Relaxed structures: WSe2 on BiTeCl

In the stack, the two sheets are strained by up to about 3% to share a cell.

The stack (Bi4Cl4Se14Te4W7), relaxed in r2SCAN+rVV10:
33
Lattice="8.6202 0 0 -4.3101 7.4653 0 0 0 24.1125" pbc="T T F"
Te 2.155 1.244 7.032
Te 6.465 1.243 7.032
Te -0.001 4.976 7.031
Te 4.311 4.978 7.032
Bi 4.309 0 8.769
Bi -2.153 3.735 8.767
Bi 2.153 3.732 8.771
Bi -4.309 7.463 8.77
Cl 4.303 2.484 10.34
Cl 0.006 2.495 10.361
Cl -2.158 6.222 10.365
Cl 2.16 6.217 10.362
Se 2.157 0.53 13.757
Se 7.693 1.587 13.763
Se 4.624 2.66 13.777
Se 1.544 3.725 13.752
Se -1.536 4.787 13.759
Se 4.007 5.856 13.755
Se 0.92 6.929 13.759
W 0.31 0.169 15.444
W 2.772 2.305 15.447
W -0.304 3.368 15.442
W 5.237 4.439 15.448
W 2.157 5.503 15.438
W -0.923 6.569 15.444
W 5.851 1.234 15.452
Se 2.157 0.526 17.129
Se -0.92 1.592 17.131
Se 4.62 2.661 17.134
Se 1.541 3.728 17.127
Se -1.534 4.789 17.129
Se 4.002 5.859 17.128
Se 0.925 6.921 17.129
